Relaxed crystal structures

YGaO3 (Pnma), no spin, relaxed in r2SCAN+U:
{"group": "Pnma", "cell": {"a": 5.536, "b": 7.546, "c": 5.256}, "sites": [["Ga", "4a", 0, 0, 0], ["Y", "4c", 0.0672, 0.25, 0.4821], ["O", "4c", 0.4651, 0.25, 0.6057], ["O", "8d", 0.197, 0.5543, 0.6952]]}

TlGaO3 (Pnma), no spin, relaxed in r2SCAN+U:
{"group": "Pnma", "cell": {"a": 5.416, "b": 7.742, "c": 5.287}, "sites": [["Ga", "4a", 0, 0, 0], ["Tl", "4c", 0.0475, 0.25, 0.4833], ["O", "4c", 0.4517, 0.25, 0.6101], ["O", "8d", 0.2034, 0.5595, 0.6999]]}

InGaO3 (Pnma), no spin, relaxed in r2SCAN+U:
{"group": "Pnma", "cell": {"a": 5.346, "b": 7.654, "c": 5.139}, "sites": [["Ga", "4a", 0, 0, 0], ["In", "4c", 0.06, 0.25, 0.4774], ["O", "4c", 0.4418, 0.25, 0.6267], ["O", "8d", 0.1981, 0.5678, 0.6948]]}

BiGaO3 (Pnma), no spin, relaxed in r2SCAN+U:
{"group": "Pnma", "cell": {"a": 5.573, "b": 7.743, "c": 5.408}, "sites": [["Ga", "4a", 0, 0, 0], ["Bi", "4c", 0.0471, 0.25, 0.493], ["O", "4c", 0.4769, 0.25, 0.5863], ["O", "8d", 0.2038, 0.5416, 0.7005]]}

BiCrO3 (Pnma), relaxed in HSE06:
{"group": "Pnma", "cell": {"a": 5.559, "b": 7.71, "c": 5.383}, "sites": [["Bi", "4c", 0.049, 0.25, 0.4919], ["Cr", "4a", 0, 0, 0], ["O", "4c", 0.4759, 0.25, 0.5879], ["O", "8d", 0.2036, 0.5425, 0.7003]]}
